Relaxed point defects in MgCu2Ga3 (P4mm)

Each is one defect in a periodic cell, named by the atoms that it adds and removes. Nearby atoms may have rearranged, and its site needn't be the most stable one. Unless it was free, the lattice is the bulk crystal's, which may come from another functional.

One Mg vacancy (Cu16Ga24Mg7), relaxed in r2SCAN:
47
Lattice="0 7.9764 -5.994 7.9764 0 -5.994 0 -7.9764 -5.994" pbc="T T T"
Ga 5.914 -2.029 -13.714
Ga 5.921 2.092 -13.654
Ga 4.065 0.032 -13.425
Cu 6.174 0.073 -12.025
Cu 6.029 -4.155 -11.886
Cu 3.738 -1.968 -11.939
Cu 2.087 0.129 -11.916
Cu 3.918 2.017 -11.865
Cu 5.937 3.993 -11.891
Ga 5.927 -1.996 -10.597
Ga 1.709 -1.848 -10.386
Cu 0 -0.018 -10.408
Ga 5.971 1.987 -10.367
Ga 6.268 6.129 -10.386
Ga 6.144 -6.085 -10.184
Ga 1.833 1.891 -10.184
Mg 3.985 -3.928 -10.061
Mg 4.048 -0.035 -10.091
Mg 3.992 4.048 -10.061
Ga 5.962 -1.971 -7.879
Ga 0 0.091 -7.932
Ga 2.014 6.006 -7.879
Ga 1.95 -6.004 -7.771
Ga 6.026 1.972 -7.771
Ga 2.062 -2.029 -7.72
Ga 2.056 2.092 -7.66
Ga 0 -3.968 -7.455
Ga 3.934 -3.977 -7.421
Ga 3.912 0.032 -7.431
Ga 4.043 3.999 -7.421
Ga 0 4.239 -7.275
Cu 0 -1.849 -6.079
Cu 0 -6.005 -5.965
Cu 1.802 0.073 -6.031
Cu 0 2.017 -6.021
Cu 1.948 -4.155 -5.892
Cu 4.238 -1.968 -5.945
Cu 5.889 0.129 -5.922
Cu 4.058 2.017 -5.871
Cu 2.04 3.993 -5.897
Ga 2.049 -1.996 -4.603
Ga 2.005 1.987 -4.373
Mg 3.929 -0.035 -4.097
Mg 0 3.95 -4.128
Mg 0 -3.845 -4.045
Mg 0 -0.033 -3.931
Ga 0 -0.322 -1.115

One Cu vacancy (Cu15Ga24Mg8), relaxed in r2SCAN:
47
Lattice="0 7.9764 -5.994 7.9764 0 -5.994 0 -7.9764 -5.994" pbc="T T T"
Ga 5.975 -1.979 -13.747
Ga 5.975 1.979 -13.747
Ga 7.957 -3.929 -13.484
Ga 7.951 0 -13.519
Ga 7.957 3.929 -13.484
Ga 3.749 0 -13.279
Cu 7.904 -5.909 -11.962
Cu 4.061 -2.067 -11.962
Cu 5.94 0 -11.964
Cu 4.061 2.067 -11.962
Cu 7.904 5.909 -11.962
Cu 5.982 -3.988 -11.927
Cu 7.948 -1.948 -11.94
Cu 7.948 1.948 -11.94
Cu 5.982 3.988 -11.927
Ga 1.994 -1.983 -10.498
Ga 1.994 1.983 -10.498
Ga 5.984 -5.998 -10.334
Ga 5.981 -1.978 -10.334
Ga 5.981 1.978 -10.334
Ga 5.984 5.998 -10.334
Mg 0.112 0 -10.198
Mg 3.876 0 -10.198
Mg 3.967 -4.009 -10.117
Mg 3.967 4.009 -10.117
Ga 1.994 -5.942 -7.783
Ga 1.994 -1.993 -7.792
Ga 5.989 -1.979 -7.753
Ga 1.994 1.993 -7.792
Ga 5.989 1.979 -7.753
Ga 1.994 5.942 -7.783
Ga 4.007 -3.929 -7.49
Ga 4.014 0 -7.525
Ga 4.007 3.929 -7.49
Cu 1.994 -3.995 -5.992
Cu 1.994 0 -5.979
Cu 6.025 0 -5.97
Cu 1.994 3.995 -5.992
Cu 4.016 -1.948 -5.946
Cu 4.016 1.948 -5.946
Ga 1.994 -1.994 -4.431
Ga 1.994 1.994 -4.431
Mg 0.021 -3.967 -4.123
Mg 0.021 3.967 -4.123
Mg 0.007 0 -4.032
Mg 3.982 0 -4.032
Ga 0.239 0 -1.291

One Ga vacancy (Cu16Ga23Mg8), relaxed in r2SCAN:
47
Lattice="0 7.9764 -5.994 7.9764 0 -5.994 0 -7.9764 -5.994" pbc="T T T"
Ga 5.905 -2.071 -13.644
Ga 5.905 2.071 -13.644
Ga 3.939 0 -13.429
Cu 6.078 0 -12.065
Cu 6.003 -4.121 -11.909
Cu 3.855 -1.973 -11.909
Cu 1.924 0 -11.854
Cu 3.855 1.973 -11.909
Cu 6.003 4.121 -11.909
Ga 5.963 -2.013 -10.48
Ga 5.963 2.013 -10.48
Ga 6.084 -6.084 -10.237
Ga 1.892 -1.892 -10.237
Ga 1.892 1.893 -10.237
Ga 6.084 6.084 -10.237
Mg 3.988 -3.988 -10.08
Mg 4.047 0 -10.101
Mg 3.988 3.988 -10.08
Mg 0 0 -8.285
Ga 1.953 -6.023 -7.805
Ga 6.023 -1.953 -7.805
Ga 6.023 1.953 -7.805
Ga 1.953 6.023 -7.805
Ga 2.071 -2.071 -7.65
Ga 2.071 2.071 -7.65
Ga 0 -4.037 -7.435
Ga 3.988 -3.988 -7.414
Ga 4.037 0 -7.435
Ga 0 4.037 -7.435
Ga 3.988 3.988 -7.414
Cu 0 -1.898 -6.071
Cu 1.898 0 -6.071
Cu 0 1.899 -6.071
Cu 0 -6.052 -5.86
Cu 1.973 -4.121 -5.915
Cu 4.121 -1.973 -5.915
Cu 6.052 0 -5.86
Cu 4.121 1.973 -5.915
Cu 1.973 4.121 -5.915
Cu 0 6.052 -5.86
Ga 2.013 -2.013 -4.486
Ga 2.013 2.013 -4.486
Mg 0 -3.929 -4.107
Mg 0 0 -4.105
Mg 3.929 0 -4.107
Mg 0 3.929 -4.107
Ga 0 0 -1.461
